Relaxed crystal structures

CoMn2S3 (Pmmn), relaxed in r2SCAN+rVV10:
{"group": "Pmmn", "origin": 2, "cell": {"a": 3.71, "b": 3.709, "c": 15.451}, "sites": [["Co", "2a", 0.25, 0.25, 0.1707], ["Mn", "2a", 0.25, 0.25, 0.8301], ["Mn", "2b", 0.25, 0.75, 0.4252], ["S", "2b", 0.25, 0.75, 0.26], ["S", "2b", 0.25, 0.75, 0.5816], ["S", "2b", 0.25, 0.75, 0.9187]]}

CoMn2S3 (Cc), relaxed in r2SCAN+rVV10:
{"group": "Cc", "cell": {"a": 6.658, "b": 11.469, "c": 6.638, "beta": 109.82}, "sites": [["Co", "4a", 0, 0.0806, 0], ["Mn", "4a", 0.0018, 0.4162, -0.0008], ["Mn", "4a", -0.0009, 0.7529, -0.0002], ["S", "4a", 0.3635, 0.0839, 0.1189], ["S", "4a", 0.3817, 0.4227, 0.1347], ["S", "4a", 0.3789, 0.7435, 0.1185]]}

CoMn2S3 (Cmc21), relaxed in r2SCAN+rVV10:
{"group": "Cmc2_1", "cell": {"a": 11.582, "b": 6.57, "c": 6.294}, "sites": [["Co", "4a", 0, 0.1621, 0.5], ["Mn", "8b", 0.1653, 0.3283, 0.0028], ["S", "8b", 0.1603, 0.3288, 0.3816], ["S", "4a", 0, 0.1568, 0.8641]]}

CoMn2S3 (Immm), relaxed in r2SCAN+rVV10:
{"group": "Immm", "cell": {"a": 3.57, "b": 10.737, "c": 5.071}, "sites": [["Co", "2a", 0, 0, 0], ["Mn", "4g", 0, 0.3324, 0], ["S", "2c", 0.5, 0.5, 0], ["S", "4h", 0, 0.3397, 0.5]]}

CoMn2S3 (P-4m2), relaxed in r2SCAN+rVV10:
{"group": "P-4m2", "cell": {"a": 3.796, "c": 16.472}, "sites": [["S", "1a", 0, 0, 0], ["Co", "2g", 0, 0.5, 0.0758], ["S", "2f", 0.5, 0.5, 0.1528], ["Mn", "2g", 0, 0.5, 0.7607], ["S", "2e", 0, 0, 0.3262], ["Mn", "2g", 0, 0.5, 0.4131], ["S", "1c", 0.5, 0.5, 0.5]]}

CoMn2S3 (P-4m2), relaxed in r2SCAN+rVV10:
{"group": "P-4m2", "cell": {"a": 3.789, "c": 99.093}, "sites": [["S", "1a", 0, 0, 0], ["Co", "2g", 0, 0.5, 0.0126], ["S", "2f", 0.5, 0.5, 0.0253], ["Co", "2g", 0, 0.5, 0.9621], ["S", "2e", 0, 0, 0.0505], ["Co", "2g", 0, 0.5, 0.0632], ["S", "2f", 0.5, 0.5, 0.0758], ["Co", "2g", 0, 0.5, 0.9115], ["S", "2e", 0, 0, 0.1011], ["Co", "2g", 0, 0.5, 0.1138], ["S", "2f", 0.5, 0.5, 0.1265], ["Co", "2g", 0, 0.5, 0.8609], ["S", "2e", 0, 0, 0.152], ["Mn", "2g", 0, 0.5, 0.1664], ["S", "2f", 0.5, 0.5, 0.1809], ["Mn", "2g", 0, 0.5, 0.8046], ["S", "2e", 0, 0, 0.2099], ["Mn", "2g", 0, 0.5, 0.2244], ["S", "2f", 0.5, 0.5, 0.2389], ["Mn", "2g", 0, 0.5, 0.7466], ["S", "2e", 0, 0, 0.268], ["Mn", "2g", 0, 0.5, 0.2825], ["S", "2f", 0.5, 0.5, 0.297], ["Mn", "2g", 0, 0.5, 0.6885], ["S", "2e", 0, 0, 0.326], ["Mn", "2g", 0, 0.5, 0.3405], ["S", "2f", 0.5, 0.5, 0.355], ["Mn", "2g", 0, 0.5, 0.6305], ["S", "2e", 0, 0, 0.384], ["Mn", "2g", 0, 0.5, 0.3985], ["S", "2f", 0.5, 0.5, 0.413], ["Mn", "2g", 0, 0.5, 0.5726], ["S", "2e", 0, 0, 0.442], ["Mn", "2g", 0, 0.5, 0.4565], ["S", "2f", 0.5, 0.5, 0.471], ["Mn", "2g", 0, 0.5, 0.5145], ["S", "1d", 0, 0, 0.5]]}

CoMn2S3 (Cm), relaxed in r2SCAN+rVV10:
{"group": "Cm", "cell": {"a": 6.551, "b": 3.837, "c": 9.494, "beta": 90.68}, "sites": [["Co", "2a", 0, 0, 0], ["Mn", "2a", 0.3252, 0, 0.6668], ["Mn", "2a", 0.6601, 0, 0.3231], ["S", "2a", 0.3263, 0, 0.4161], ["S", "2a", 0.6673, 0, 0.073], ["S", "2a", 0.9978, 0, 0.7596]]}

CoMn2S3 (C2), relaxed in r2SCAN+rVV10:
{"group": "C2", "cell": {"a": 11.995, "b": 5.453, "c": 7.637, "beta": 107.37}, "sites": [["Mn", "2a", 0, 0, 0], ["Mn", "2b", 0, -0.0011, 0.5], ["Co", "4c", 0.3301, 0.0006, 0.1598], ["Mn", "4c", 0.1664, 0.5013, 0.3314], ["S", "4c", -0.0064, 0.2607, 0.2455], ["S", "4c", 0.3316, 0.2382, 0.4071], ["S", "4c", 0.6703, 0.252, 0.079]]}

CoMn2S3 (I-42d), relaxed in r2SCAN+rVV10:
{"group": "I-42d", "cell": {"a": 5.394, "c": 32.633}, "sites": [["Mn", "4a", 0, 0, 0], ["Mn", "4b", 0, 0, 0.5], ["Co", "8c", 0, 0, 0.3351], ["Mn", "8c", 0, 0, 0.1665], ["S", "8d", 0.2619, 0.25, 0.125], ["S", "16e", 0.2595, 0.24, 0.4566]]}

CoMn2S3 (I-42d), relaxed in r2SCAN+U+rVV10:
{"group": "I-42d", "cell": {"a": 5.499, "c": 33.14}, "sites": [["Mn", "4a", 0, 0, 0], ["Mn", "4b", 0, 0, 0.5], ["Co", "8c", 0, 0, 0.3347], ["Mn", "8c", 0, 0, 0.1663], ["S", "8d", 0.2622, 0.25, 0.125], ["S", "16e", 0.259, 0.2414, 0.4568]]}

CoMn2S3 (R-3m), relaxed in r2SCAN+rVV10:
{"group": "R-3m", "cell": {"a": 3.575, "c": 26.222}, "sites": [["Co", "3a", 0, 0, 0], ["Mn", "6c", 0, 0, 0.1094], ["S", "3b", 0, 0, 0.5], ["S", "6c", 0, 0, 0.2814]]}
